Relaxed point defects in Cs3TiS3 (C2/m)

Each is one defect in a periodic cell, named by the atoms that it adds and removes. Nearby atoms may have rearranged, and its site needn't be the most stable one. Unless it was free, the lattice is the bulk crystal's, which may come from another functional.

One Cs vacancy (Cs23S24Ti8, charge -1), relaxed in r2SCAN:
55
Lattice="-6.7363 -6.8733 8.1189 -6.7363 6.8733 8.1189 -11.5433 -6.8733 -7.726" pbc="T T T"
S -11.28 -6.871 -4.933
Ti -13.644 -6.872 -4.783
Cs -8.08 -3.978 -3.945
Ti -11.598 -6.866 -2.613
S -13.945 -6.874 -2.424
S -6.15 -1.876 -1.768
S -15.285 -1.905 -1.721
S -10.694 -4.999 -1.586
Cs -16.897 -6.874 -0.779
Cs -9.184 -2.359 0.147
Cs -13.733 -9.357 0.298
Cs -13.73 -4.39 0.301
Cs -18.061 -11.496 0.456
Cs -18.064 -2.247 0.456
Cs -5.949 0 1.248
Cs -10.56 -6.874 1.404
S -3.009 -1.858 1.903
S -7.641 -4.996 1.964
S -16.738 -8.745 2.207
S -16.737 -4.998 2.209
S -12.053 -1.905 2.204
S -13.521 -6.869 3.006
S -8.843 0 2.987
Ti -15.858 -6.873 3.246
Ti -11.198 -0.005 3.204
Cs -5.727 3.028 4.049
Cs -5.72 -3.028 4.053
Cs -14.806 -2.898 4.179
Cs -10.162 -3.827 4.26
Cs -19.311 -9.937 4.398
Cs -19.319 -3.81 4.392
Ti -9.121 0.008 5.339
Ti -13.81 -6.87 5.355
S -11.474 0 5.55
S -16.179 -6.873 5.582
S -22.017 -4.968 6.4
S -12.881 -4.997 6.357
S -8.241 -1.882 6.355
S -8.233 1.887 6.364
S -17.435 -1.869 6.524
Cs -9.912 -6.872 7.019
Cs -14.508 0.001 7.084
Cs -19.41 -6.873 7.533
Cs -11.306 -2.428 8.197
Cs -11.3 2.429 8.198
Cs -15.913 -4.517 8.268
Cs -8.109 -0.002 9.358
S -9.744 -5.011 10.026
S -14.385 -1.881 10.079
S -18.784 -4.972 10.33
S -11.156 -0.002 10.823
Ti -13.489 -0.006 11.097
Cs -16.89 -3.048 12.386
Ti -11.373 0.003 13.176
S -13.718 0.001 13.453

One Ti vacancy (Cs24S24Ti7, charge -2), relaxed in r2SCAN:
55
Lattice="-6.7363 -6.8733 8.1189 -6.7363 6.8733 8.1189 -11.5433 -6.8733 -7.726" pbc="T T T"
S -11.632 -6.873 -5.316
Cs -8.19 -3.754 -3.641
Cs -12.454 -3.68 -3.618
S -14.635 -6.874 -3.031
S -6.011 -1.869 -1.817
S -15.12 -1.897 -1.576
S -10.514 -4.573 -1.166
Cs -16.95 -6.873 -0.682
Cs -13.578 -9.287 0.287
Cs -13.577 -4.46 0.292
Cs -9.002 -2.261 0.35
Cs -5.985 0 1.186
Cs -10.506 -6.875 1.363
S -3.129 -1.872 1.532
Cs -15.167 -0.001 1.477
S -7.548 -4.986 2.149
S -12.3 -1.837 2.243
S -16.76 -8.752 2.268
S -16.76 -4.988 2.266
Ti -2.341 0.001 2.565
S -13.5 -6.874 2.941
S -8.991 0 3.046
Ti -15.83 -6.87 3.25
Ti -11.361 0.002 3.242
Cs -10.196 -3.727 4.124
Cs -5.467 -2.974 4.094
Cs -5.47 2.97 4.094
Cs -19.19 -3.196 4.501
Cs -14.925 -3.121 4.48
Ti -13.658 -6.874 5.295
Ti -9.227 0 5.378
S -15.975 -6.872 5.6
S -11.583 0.002 5.588
S -12.745 -5.008 6.303
S -8.298 -1.869 6.36
S -8.295 1.867 6.361
S -21.854 -4.989 6.539
Cs -9.886 -6.874 6.718
S -17.252 -2.299 6.95
Cs -14.822 -0.003 6.958
Cs -18.949 -6.879 7.209
Cs -6.685 -4.41 8.015
Cs -6.687 4.408 8.014
Cs -11.44 -2.305 8.172
Cs -11.437 2.304 8.176
Cs -15.743 -4.615 8.47
Cs -8.114 -0.001 9.53
S -9.863 -4.999 9.649
S -14.287 -1.888 10.267
S -19.034 -5.032 10.36
S -11.085 -0.006 10.926
Ti -13.404 -0.001 11.242
Cs -16.931 -3.149 12.246
Ti -11.212 -0.007 13.28
S -13.535 -0.003 13.601

One Ti vacancy (Cs24S24Ti7, charge -3, atomic moments summing to 0.7 μB), relaxed in r2SCAN:
55
Lattice="-6.7363 -6.8733 8.1189 -6.7363 6.8733 8.1189 -11.5433 -6.8733 -7.726" pbc="T T T"
S -11.566 -6.874 -5.397
Cs -12.471 -3.75 -3.642
Cs -8.204 -3.762 -3.637
S -14.741 -6.875 -3.002
S -6.01 -1.869 -1.82
S -15.118 -1.893 -1.584
S -10.504 -4.565 -1.143
Cs -16.995 -6.874 -0.656
Cs -13.595 -9.267 0.248
Cs -13.594 -4.479 0.253
Cs -8.962 -2.25 0.351
Cs -5.891 -0.001 1.225
Cs -10.514 -6.876 1.364
S -3.123 -1.963 1.531
Cs -15.17 0.001 1.459
S -7.555 -4.985 2.148
S -12.299 -1.848 2.242
S -16.764 -8.755 2.284
S -16.765 -4.985 2.281
Ti -2.329 0 2.574
S -13.501 -6.874 2.933
S -8.988 -0.001 3.031
Ti -11.361 0.003 3.232
Ti -15.831 -6.869 3.254
Cs -10.197 -3.752 4.141
Cs -5.424 -2.953 4.071
Cs -5.424 2.948 4.072
Cs -19.206 -3.127 4.477
Cs -14.943 -3.113 4.483
Ti -13.656 -6.874 5.291
Ti -9.235 0.001 5.36
S -15.974 -6.871 5.606
S -11.589 0.002 5.578
S -12.745 -5.007 6.299
S -8.309 -1.87 6.339
S -8.305 1.868 6.339
S -21.853 -4.993 6.53
Cs -9.869 -6.873 6.831
S -17.243 -2.308 6.973
Cs -14.804 -0.003 6.988
Cs -18.953 -6.878 7.21
Cs -6.716 -4.411 8.029
Cs -6.718 4.409 8.027
Cs -11.421 -2.32 8.181
Cs -11.422 2.319 8.183
Cs -15.703 -4.626 8.472
Cs -8.126 -0.002 9.522
S -9.86 -4.911 9.648
S -14.295 -1.887 10.264
S -19.032 -5.019 10.358
S -11.097 -0.005 10.926
Ti -13.412 -0.001 11.242
Cs -16.933 -3.123 12.263
Ti -11.226 -0.008 13.279
S -13.55 -0.002 13.597

One interstitial Cs atom (Cs25S24Ti8, charge +1), relaxed in r2SCAN:
57
Lattice="-6.7363 -6.8733 8.1189 -6.7363 6.8733 8.1189 -11.5433 -6.8733 -7.726" pbc="T T T"
S -11.204 -6.877 -4.914
Ti -13.562 -6.877 -4.708
Ti -11.437 -6.873 -2.552
S -13.789 -6.87 -2.356
S -15.019 -1.904 -1.769
S -10.414 -5.032 -1.583
S -6.078 -1.826 -1.504
Cs -16.889 -6.86 -0.842
Cs -13.646 -9.287 0.259
Cs -13.649 -4.462 0.262
Cs -18.268 -11.271 0.435
Cs -18.263 -2.462 0.412
Cs -9.114 -2.408 0.373
Cs -15.274 0.01 0.942
Cs -10.58 -6.85 1.508
Cs -5.874 -0.006 1.482
S -2.928 -1.863 2.001
S -16.7 -8.69 2.142
S -16.688 -5.031 2.139
S -12.342 -1.847 2.217
S -7.748 -4.967 2.398
S -8.967 -0.003 3.005
Ti -15.819 -6.862 3.224
S -13.459 -6.871 3.158
Ti -11.32 -0.01 3.191
Cs -5.609 -3.05 4.201
Cs -5.626 3.051 4.171
Cs -10.362 -3.716 4.341
Cs -14.758 -10.218 4.375
Cs -19.138 -10.029 4.416
Cs -19.109 -3.711 4.41
Cs -14.744 -3.507 4.376
Cs -14.748 0.008 4.381
Ti -9.198 0.004 5.357
Ti -13.681 -6.865 5.531
S -16.041 -6.857 5.597
S -11.557 -0.004 5.553
S -21.713 -4.986 6.327
S -8.291 -1.856 6.375
S -8.3 1.867 6.374
S -17.152 -1.836 6.545
S -12.803 -5.038 6.615
Cs -9.816 -6.879 7.048
Cs -18.92 -6.891 7.24
Cs -14.22 -0.03 7.815
Cs -11.221 -2.477 8.33
Cs -11.25 2.469 8.35
Cs -15.855 -4.46 8.502
Cs -8.143 0.015 9.439
S -9.663 -5.017 10.119
S -19.08 -5.043 10.338
S -14.531 -1.886 10.556
S -11.265 -0.025 10.805
Ti -13.526 0.007 11.44
Cs -17.133 -3.161 12.47
Ti -11.169 -0.002 13.157
S -13.431 0.03 13.793

One interstitial Ti atom (Cs24S24Ti9, charge +2), loosely relaxed in r2SCAN:
57
Lattice="-6.7363 -6.8733 8.1189 -6.7363 6.8733 8.1189 -11.5433 -6.8733 -7.726" pbc="T T T"
S -11.179 -7.183 -4.779
Ti -13.547 -6.983 -4.674
Cs -8.004 -3.713 -3.846
Ti -11.611 -6.821 -2.499
S -13.938 -6.926 -2.343
S -10.72 -4.884 -1.68
S -6.185 -1.82 -1.559
S -15.375 -1.897 -1.527
Cs -16.99 -6.873 -0.755
Cs -9.157 -2.381 0.172
Cs -13.976 -9.32 0.28
Cs -13.83 -4.355 0.324
Cs -18.283 -2.425 0.431
Cs -15.122 0.087 1.396
Cs -10.742 -6.172 1.631
Cs -5.661 -0.41 1.614
S -7.514 -4.988 2.036
S -2.876 -2.034 2.108
S -12.135 -1.514 2.074
S -16.709 -5.025 2.212
S -16.93 -8.781 2.273
S -13.605 -7.222 2.939
Ti -11.01 0.264 2.998
S -8.703 -0.175 3.076
Ti -15.91 -6.939 3.207
Cs -5.779 3.061 4.014
Cs -10.097 -3.442 4.14
Cs -5.806 -3.085 4.283
Cs -19.546 -9.909 4.405
Cs -14.973 -3.065 4.426
Cs -19.148 -3.783 4.585
Ti -13.683 -6.932 5.264
S -11.548 0.513 5.265
Ti -9.21 0.115 5.352
S -16.03 -6.783 5.542
S -12.571 -5.038 5.945
S -8.229 1.939 6.316
S -22.057 -5.106 6.418
S -8.491 -1.749 6.518
Cs -19.06 -6.855 7.043
Cs -9.891 -6.858 7.043
S -17.461 -1.76 6.95
Cs -14.482 0.206 7.08
Cs -6.8 -4.467 8.122
Cs -11.411 -2.565 8.157
Cs -14.99 -5.344 8.301
Cs -11.251 2.385 8.302
Ti -16.844 -2.719 8.965
Cs -8.211 0.14 9.468
S -18.126 -4.603 9.775
S -14.84 -1.908 9.966
S -9.68 -5.171 10.081
S -11.307 -0.408 10.859
Ti -13.617 -0.089 11.109
Cs -17.084 -2.871 12.64
Ti -11.475 -0.106 13.203
S -13.818 -0.116 13.441

One interstitial Ti atom (Cs24S24Ti9, charge -2), loosely relaxed in r2SCAN:
57
Lattice="-6.7363 -6.8733 8.1189 -6.7363 6.8733 8.1189 -11.5433 -6.8733 -7.726" pbc="T T T"
S -11.376 -6.836 -5.096
Ti -13.721 -6.825 -4.785
Cs -7.965 -3.755 -3.865
Ti -11.607 -6.784 -2.745
S -13.949 -6.797 -2.433
S -10.661 -4.924 -1.738
S -6.105 -1.848 -1.719
S -15.273 -1.81 -1.511
Cs -16.963 -6.803 -0.821
Cs -9.193 -2.431 0.077
Cs -13.695 -9.219 0.238
Cs -13.762 -4.477 0.237
Cs -18.295 -2.346 0.422
Cs -10.546 -6.76 1.329
Cs -6.033 0.01 1.26
Cs -15.071 0.096 1.483
S -7.613 -5.003 1.989
S -12.285 -1.994 1.99
S -3.123 -1.824 1.952
S -16.735 -8.741 2.187
S -16.734 -4.972 2.22
Ti -9.422 1.15 2.745
S -13.48 -6.919 2.959
S -8.8 -0.996 3.108
Ti -15.828 -6.867 3.223
Ti -11.315 -0.191 3.228
Cs -5.829 -3.017 4.141
Cs -5.732 3.121 4.141
Cs -14.71 -3.012 4.235
Cs -10.145 -3.833 4.27
Cs -19.409 -9.875 4.371
Cs -19.393 -3.762 4.353
Ti -13.718 -6.857 5.317
Ti -9.246 0.17 5.3
S -16.065 -6.859 5.573
S -11.587 -0.088 5.593
S -12.765 -4.993 6.325
S -17.451 -1.785 6.4
S -8.26 -1.778 6.453
S -8.341 2.003 6.488
S -21.97 -4.946 6.593
Cs -9.923 -6.811 7.113
Cs -14.541 0.063 7.103
Cs -18.998 -6.852 7.26
Cs -15.713 -4.2 7.871
Cs -6.767 -4.41 8.118
Cs -11.292 -2.38 8.225
Cs -11.343 2.438 8.276
Cs -8.136 0.038 9.366
S -9.843 -4.95 10.059
S -14.405 -1.844 10.108
S -18.453 -4.941 10.27
S -11.116 -0.013 10.948
Ti -13.465 0.006 11.142
Cs -16.852 -2.727 12.527
Ti -11.363 0.057 13.299
S -13.729 0.036 13.5

One interstitial Ti atom (Cs24S24Ti9, charge -4), loosely relaxed in r2SCAN:
57
Lattice="-6.7363 -6.8733 8.1189 -6.7363 6.8733 8.1189 -11.5433 -6.8733 -7.726" pbc="T T T"
S -11.331 -6.854 -4.999
Ti -13.684 -6.9 -4.801
Cs -8.163 -3.865 -3.898
Ti -11.608 -6.916 -2.646
S -13.982 -6.95 -2.437
S -6.146 -1.968 -1.854
S -10.699 -5.023 -1.61
S -15.274 -1.988 -1.36
Cs -16.958 -6.874 -0.708
Cs -9.219 -2.364 0.096
Cs -13.743 -9.312 0.27
Cs -13.715 -4.519 0.3
Cs -5.96 -0.182 1.226
Cs -10.489 -6.922 1.363
Cs -15.111 -0.043 1.501
S -7.772 -4.788 1.945
S -3.002 -1.91 1.853
S -12.191 -1.874 2.076
S -16.881 -8.759 2.218
S -16.822 -4.984 2.211
S -8.913 0.081 2.831
S -13.559 -6.917 2.915
Ti -11.26 0.028 3.079
Ti -15.914 -6.886 3.219
Cs -10.204 -3.786 4.147
Cs -5.518 -2.983 4.195
Cs -5.502 2.825 4.215
Cs -14.827 -3.09 4.295
Cs -19.475 -9.996 4.413
Cs -19.503 -3.846 4.455
Ti -9.166 0.038 5.189
Ti -13.803 -6.944 5.265
S -11.514 -0.013 5.422
S -16.146 -6.863 5.571
S -8.207 -1.827 6.205
S -12.842 -5.095 6.308
S -8.278 1.913 6.257
S -17.36 -1.911 6.52
S -21.968 -5.075 6.756
Cs -9.978 -6.957 6.975
Cs -19.148 -6.911 7.18
Cs -14.411 0.086 7.17
Cs -11.137 -2.657 7.818
Cs -6.776 -4.483 8.119
Cs -11.344 2.428 8.097
Cs -6.77 4.477 8.137
Cs -15.809 -4.496 8.249
Cs -8.27 0.041 9.337
S -9.856 -5.092 9.942
S -13.947 -1.852 10.106
S -18.925 -4.967 10.171
Ti -11.655 -1.084 10.654
S -11.043 1.078 11.126
Ti -13.507 0.264 11.264
Cs -16.892 -3.072 12.231
Ti -11.386 -0.154 13.246
S -13.733 0.102 13.624

One interstitial Ti atom (Cs24S24Ti9, charge +1, atomic moments summing to 3.6 μB), relaxed in r2SCAN:
57
Lattice="-6.7363 -6.8733 8.1189 -6.7363 6.8733 8.1189 -11.5433 -6.8733 -7.726" pbc="T T T"
S -11.246 -7.004 -4.893
Ti -13.619 -6.963 -4.716
Cs -8.028 -3.722 -3.855
Ti -11.577 -6.809 -2.551
S -13.927 -6.82 -2.372
S -10.692 -4.863 -1.67
S -6.193 -1.838 -1.604
S -15.332 -1.915 -1.473
Cs -16.948 -6.853 -0.767
Cs -13.891 -9.254 0.231
Cs -9.177 -2.366 0.155
Cs -13.783 -4.385 0.338
Cs -18.335 -11.36 0.472
Cs -18.269 -2.41 0.452
Cs -5.725 -0.483 1.546
Cs -15.047 0.114 1.482
Cs -10.693 -6.275 1.559
S -7.576 -4.94 1.975
S -2.892 -2.057 2.09
S -12.173 -1.628 2.093
S -16.704 -4.992 2.208
S -16.925 -8.753 2.286
S -13.59 -7.175 2.94
Ti -11.071 0.204 3.017
S -8.735 -0.216 3.08
Ti -15.899 -6.905 3.219
Cs -5.827 3.113 3.993
Cs -10.094 -3.495 4.15
Cs -5.81 -3.175 4.302
Cs -19.563 -9.981 4.392
Cs -14.902 -3.036 4.402
Cs -19.118 -3.784 4.58
Ti -13.69 -6.908 5.273
S -11.531 0.356 5.344
Ti -9.172 0.069 5.379
S -16.024 -6.718 5.561
S -12.584 -5.029 6.029
S -8.22 1.929 6.342
S -21.961 -5.115 6.496
S -8.414 -1.796 6.538
S -17.421 -1.766 6.778
Cs -9.895 -6.89 7.019
Cs -18.993 -6.892 7.102
Cs -14.537 0.151 7.086
Cs -11.427 -2.488 8.151
Cs -11.295 2.389 8.283
Cs -15.065 -5.207 8.365
Ti -16.928 -2.759 8.919
Cs -8.186 0.152 9.456
S -18.249 -4.706 9.848
S -9.803 -5.165 10.034
S -14.887 -1.876 9.986
S -11.265 -0.314 10.924
Ti -13.647 -0.066 11.059
Cs -17.11 -2.981 12.589
Ti -11.382 -0.101 13.281
S -13.722 0.022 13.461

One interstitial Ti atom (Cs24S24Ti9, charge -1, atomic moments summing to 0.6 μB), loosely relaxed in r2SCAN:
57
Lattice="-6.7363 -6.8733 8.1189 -6.7363 6.8733 8.1189 -11.5433 -6.8733 -7.726" pbc="T T T"
S -11.384 -6.828 -5.093
Ti -13.728 -6.826 -4.793
Cs -7.992 -3.733 -3.853
Ti -11.609 -6.776 -2.745
S -13.948 -6.813 -2.443
S -10.663 -4.928 -1.736
S -6.108 -1.848 -1.717
S -15.267 -1.801 -1.505
Cs -16.975 -6.797 -0.833
Cs -9.194 -2.406 0.123
Cs -13.686 -9.223 0.241
Cs -13.758 -4.484 0.225
Cs -10.557 -6.764 1.342
Cs -6.043 0.01 1.283
Cs -15.073 0.1 1.481
S -7.619 -5.012 1.987
S -12.311 -1.972 1.974
S -3.109 -1.828 1.95
S -16.724 -8.737 2.187
S -16.729 -4.977 2.217
Ti -9.413 1.185 2.694
S -13.48 -6.92 2.973
S -8.828 -0.984 3.137
Ti -15.828 -6.865 3.205
Ti -11.284 -0.214 3.214
Cs -5.734 3.137 4.138
Cs -14.708 -3.039 4.215
Cs -5.848 -3.001 4.151
Cs -10.139 -3.816 4.273
Cs -19.416 -9.871 4.376
Cs -19.408 -3.759 4.352
Ti -13.71 -6.863 5.329
Ti -9.241 0.112 5.314
S -16.055 -6.862 5.551
S -11.598 -0.135 5.578
S -12.765 -5.001 6.309
S -17.459 -1.774 6.378
S -8.262 -1.803 6.505
S -8.319 1.983 6.462
S -21.97 -4.952 6.591
Cs -9.922 -6.791 7.127
Cs -14.53 0.051 7.099
Cs -18.976 -6.835 7.261
Cs -15.696 -4.155 7.831
Cs -6.766 -4.406 8.115
Cs -6.755 4.516 8.141
Cs -11.297 -2.386 8.236
Cs -11.339 2.432 8.266
Cs -8.131 0.045 9.362
S -9.839 -4.949 10.071
S -14.41 -1.832 10.119
S -18.44 -4.951 10.273
S -11.123 -0.014 10.958
Ti -13.47 0.013 11.147
Cs -16.845 -2.737 12.54
Ti -11.361 0.055 13.307
S -13.725 0.034 13.505

One interstitial S atom (Cs24S25Ti8, charge -2), loosely relaxed in r2SCAN:
57
Lattice="-6.7363 -6.8733 8.1189 -6.7363 6.8733 8.1189 -11.5433 -6.8733 -7.726" pbc="T T T"
S -11.425 -6.823 -5.113
Ti -13.763 -6.837 -4.762
Cs -7.922 -3.748 -3.902
Ti -11.565 -6.821 -2.76
S -13.885 -6.839 -2.399
S -10.632 -4.957 -1.784
S -6.199 -1.822 -1.642
S -15.314 -1.834 -1.537
Cs -16.906 -6.813 -0.839
Cs -9.222 -2.486 0.087
Cs -13.671 -9.28 0.274
Cs -13.665 -4.387 0.278
Cs -10.507 -6.818 1.258
Cs -6.288 0.055 1.472
Cs -15.03 0.034 1.562
S -7.589 -5.029 1.849
S -12.127 -1.796 2.014
S -3.155 -1.834 1.989
S -16.678 -8.706 2.207
S -16.666 -4.937 2.217
S -13.421 -6.833 3.082
Ti -10.826 0.047 3.075
Ti -15.79 -6.827 3.225
S -8.838 -1.445 3.175
S -8.867 1.545 3.175
Cs -5.955 -3.08 4.139
Cs -5.984 3.181 4.131
Cs -14.632 -3.024 4.234
Cs -10.336 -3.95 4.284
Cs -19.449 -9.885 4.365
Cs -19.444 -3.773 4.378
Ti -9.064 0.044 5.111
Ti -13.798 -6.831 5.427
S -11.426 0.02 5.381
S -16.143 -6.829 5.555
S -17.362 -1.811 6.332
S -12.929 -4.971 6.478
S -8.244 -1.801 6.523
S -8.255 1.897 6.522
S -22.045 -4.972 6.591
Cs -14.41 0.061 6.971
Cs -19.08 -6.84 7.225
Cs -10.037 -6.834 7.174
Cs -6.767 -4.428 8.097
Cs -6.773 4.517 8.103
Cs -15.964 -4.301 8.197
Cs -11.264 -2.343 8.192
Cs -11.261 2.431 8.194
Cs -8.084 0.049 9.359
S -14.338 -1.761 9.946
S -18.881 -4.993 10.138
S -9.895 -4.965 10.116
S -11.092 0.034 10.939
Ti -13.449 0.031 11.057
Cs -17.082 -2.805 12.381
Ti -11.407 0.038 13.284
S -13.782 0.028 13.42

One interstitial S atom (Cs24S25Ti8, charge -1, atomic moments summing to 0.8 μB), loosely relaxed in r2SCAN:
57
Lattice="-6.7363 -6.8733 8.1189 -6.7363 6.8733 8.1189 -11.5433 -6.8733 -7.726" pbc="T T T"
S -11.423 -6.829 -5.113
Ti -13.762 -6.836 -4.764
Cs -7.963 -3.735 -3.891
Ti -11.56 -6.823 -2.76
S -13.88 -6.833 -2.402
S -10.627 -4.961 -1.779
S -6.194 -1.82 -1.641
S -15.317 -1.821 -1.521
Cs -16.86 -6.819 -0.824
Cs -9.206 -2.491 0.065
Cs -13.67 -9.269 0.259
Cs -13.663 -4.393 0.262
Cs -10.495 -6.82 1.249
Cs -15.056 0.038 1.541
Cs -6.258 0.047 1.459
S -7.59 -5.023 1.861
S -12.117 -1.764 2.012
S -3.161 -1.829 1.987
S -16.679 -8.702 2.197
S -16.669 -4.945 2.204
Ti -10.882 0.047 3.02
S -13.412 -6.834 3.082
Ti -15.785 -6.828 3.219
S -8.888 -1.433 3.206
S -8.908 1.525 3.203
Cs -5.924 -3.095 4.131
Cs -5.946 3.189 4.122
Cs -14.678 -3.043 4.237
Cs -10.335 -4.013 4.268
Cs -19.453 -9.891 4.371
Cs -19.448 -3.765 4.375
Ti -9.031 0.041 5.16
S -11.397 0.032 5.348
Ti -13.795 -6.828 5.427
S -16.139 -6.829 5.55
S -17.362 -1.812 6.339
S -12.923 -4.968 6.478
S -8.245 -1.768 6.512
S -8.25 1.858 6.506
S -22.044 -4.974 6.604
Cs -14.409 0.053 6.98
Cs -19.105 -6.835 7.165
Cs -10.022 -6.833 7.173
Cs -6.764 -4.44 8.106
Cs -6.772 4.53 8.107
Cs -15.942 -4.293 8.178
Cs -11.282 -2.358 8.236
Cs -11.277 2.446 8.238
Cs -8.081 0.05 9.401
S -14.339 -1.769 9.966
S -18.866 -5.025 10.132
S -9.895 -4.965 10.111
S -11.093 0.038 10.943
Ti -13.452 0.033 11.065
Cs -17.096 -2.757 12.369
Ti -11.409 0.044 13.288
S -13.785 0.041 13.425

Cs in place of one Ti atom (Cs25S24Ti7, charge -1), loosely relaxed in r2SCAN:
56
Lattice="-6.7363 -6.8733 8.1189 -6.7363 6.8733 8.1189 -11.5433 -6.8733 -7.726" pbc="T T T"
S -11.876 -6.872 -5.959
Cs -8.115 -3.652 -3.607
Cs -10.532 -6.862 -3.098
S -14.056 -6.868 -2.851
S -5.95 -1.846 -1.789
S -15.113 -1.879 -1.581
S -10.566 -4.468 -1.116
Cs -16.814 -6.876 -0.764
Cs -13.62 -9.319 0.347
Cs -13.618 -4.422 0.355
Cs -8.957 -2.222 0.389
Cs -6.089 0.009 1.188
Cs -10.52 -6.87 1.423
Cs -15.192 0.005 1.408
S -3.346 -1.888 1.765
S -7.541 -4.999 2.134
S -16.754 -8.753 2.269
S -16.752 -4.992 2.269
S -12.359 -1.835 2.286
Ti -2.42 -0.005 2.62
S -13.501 -6.875 2.958
S -9.046 -0.005 3.03
Ti -15.831 -6.873 3.258
Ti -11.406 -0.002 3.274
Cs -10.212 -3.746 4.126
Cs -5.616 3.037 4.149
Cs -5.612 -3.037 4.153
Cs -19.345 -10.241 4.477
Cs -19.346 -3.505 4.476
Cs -14.845 -3.224 4.516
Ti -13.615 -6.869 5.315
Ti -9.227 0.004 5.357
S -15.942 -6.871 5.614
S -11.567 0.006 5.633
S -12.679 -5.024 6.331
S -8.276 -1.855 6.32
S -8.267 1.854 6.324
S -21.841 -4.995 6.536
Cs -9.797 -6.876 6.917
S -17.298 -2.397 7
Cs -18.893 -6.883 7.271
Cs -14.5 -0.003 7.335
Cs -6.633 -4.285 7.902
Cs -6.639 4.287 7.897
Cs -11.344 -2.353 8.193
Cs -11.336 2.352 8.197
Cs -15.693 -4.661 8.517
Cs -8.07 0 9.4
S -10.065 -4.986 9.884
S -14.286 -1.879 10.251
S -19.087 -5.036 10.405
S -11.048 -0.004 10.903
Ti -13.375 -0.006 11.231
Cs -16.942 -3.129 12.254
Ti -11.2 0.002 13.256
S -13.523 0.003 13.576

Cs in place of one Ti atom (Cs25S24Ti7, charge -3), loosely relaxed in r2SCAN:
56
Lattice="-6.7363 -6.8733 8.1189 -6.7363 6.8733 8.1189 -11.5433 -6.8733 -7.726" pbc="T T T"
S -11.691 -6.874 -5.729
Cs -8.164 -3.713 -3.604
S -14.808 -6.861 -3.119
Cs -11.593 -6.876 -2.529
S -5.973 -1.86 -1.826
S -15.101 -1.876 -1.596
S -10.568 -4.334 -1.077
Cs -16.957 -6.881 -0.665
Cs -13.698 -9.401 0.404
Cs -13.688 -4.343 0.414
Cs -8.847 -2.181 0.421
Cs -5.889 0.003 1.182
Cs -15.183 0.008 1.436
Cs -10.506 -6.88 1.501
S -3.143 -1.992 1.531
S -7.545 -4.997 2.118
S -16.8 -8.766 2.288
S -16.798 -4.986 2.281
S -12.348 -1.841 2.302
Ti -2.409 -0.002 2.451
S -13.534 -6.878 2.893
S -8.991 -0.009 3.046
Ti -15.857 -6.876 3.265
Ti -11.367 0.001 3.283
Cs -5.481 -2.925 4.075
Cs -5.47 2.926 4.076
Cs -10.186 -3.73 4.152
Cs -19.334 -10.161 4.388
Cs -19.338 -3.6 4.379
Cs -14.907 -3.174 4.514
Ti -13.639 -6.87 5.267
Ti -9.251 -0.002 5.369
S -15.96 -6.87 5.625
S -11.603 0.005 5.631
S -12.701 -5.012 6.294
S -8.297 -1.876 6.337
S -8.289 1.865 6.339
S -21.837 -4.993 6.519
Cs -9.832 -6.878 6.81
S -17.313 -2.56 7.036
Cs -14.629 -0.012 7.229
Cs -18.885 -6.87 7.314
Cs -6.684 -4.355 7.947
Cs -6.69 4.352 7.942
Cs -11.383 -2.336 8.156
Cs -11.374 2.336 8.163
Cs -15.577 -4.702 8.553
Cs -8.132 -0.006 9.382
S -9.871 -4.885 9.646
S -14.288 -1.893 10.235
S -19.071 -5.024 10.42
S -11.057 -0.004 10.887
Ti -13.375 -0.011 11.22
Cs -16.914 -3.148 12.284
Ti -11.208 0.002 13.242
S -13.525 0.004 13.567

Cs in place of one Ti atom (Cs25S24Ti7, charge -2, atomic moments summing to 0.8 μB), relaxed in r2SCAN:
56
Lattice="-6.7363 -6.8733 8.1189 -6.7363 6.8733 8.1189 -11.5433 -6.8733 -7.726" pbc="T T T"
S -11.544 -6.877 -5.326
Cs -8.237 -3.767 -3.588
Cs -12.271 -6.878 -2.08
S -6.013 -1.863 -1.833
S -15.047 -1.878 -1.611
S -10.553 -4.44 -1.099
Cs -16.944 -6.879 -0.712
Cs -8.886 -2.208 0.385
Cs -13.66 -9.483 0.483
Cs -13.66 -4.261 0.486
Cs -5.816 -0.002 1.282
S -2.991 -2.044 1.394
Cs -10.463 -6.88 1.522
Cs -15.178 0.003 1.462
S -7.551 -5.015 2.121
S -16.752 -8.754 2.264
S -16.756 -4.994 2.259
S -12.336 -1.836 2.34
Ti -2.363 0 2.372
S -13.509 -6.872 2.912
S -9.005 -0.001 3.04
Ti -15.833 -6.871 3.243
Ti -11.367 0.003 3.301
Cs -5.419 -3.029 4.001
Cs -5.418 3.023 4.006
Cs -10.171 -3.718 4.162
Cs -19.246 -10.221 4.349
Cs -19.252 -3.532 4.346
S -3.736 -0.003 4.286
Cs -14.979 -3.114 4.53
Ti -13.656 -6.876 5.279
Ti -9.203 -0.004 5.37
S -15.979 -6.875 5.593
S -11.555 0 5.64
S -12.751 -5.016 6.287
S -8.257 -1.876 6.32
S -8.252 1.864 6.324
S -21.784 -4.998 6.511
Cs -9.849 -6.872 6.726
S -17.293 -2.441 7.012
Cs -14.709 -0.006 7.109
Cs -18.893 -6.871 7.333
Cs -6.643 -4.423 7.98
Cs -6.641 4.417 7.978
Cs -11.399 -2.329 8.148
Cs -11.403 2.324 8.151
Cs -15.63 -4.666 8.506
Cs -8.133 -0.009 9.397
S -9.726 -4.828 9.514
S -14.289 -1.872 10.236
S -19.064 -5.029 10.458
S -11.046 -0.003 10.898
Ti -13.365 -0.008 11.217
Cs -16.9 -3.157 12.291
Ti -11.158 -0.001 13.252
S -13.479 -0.005 13.569
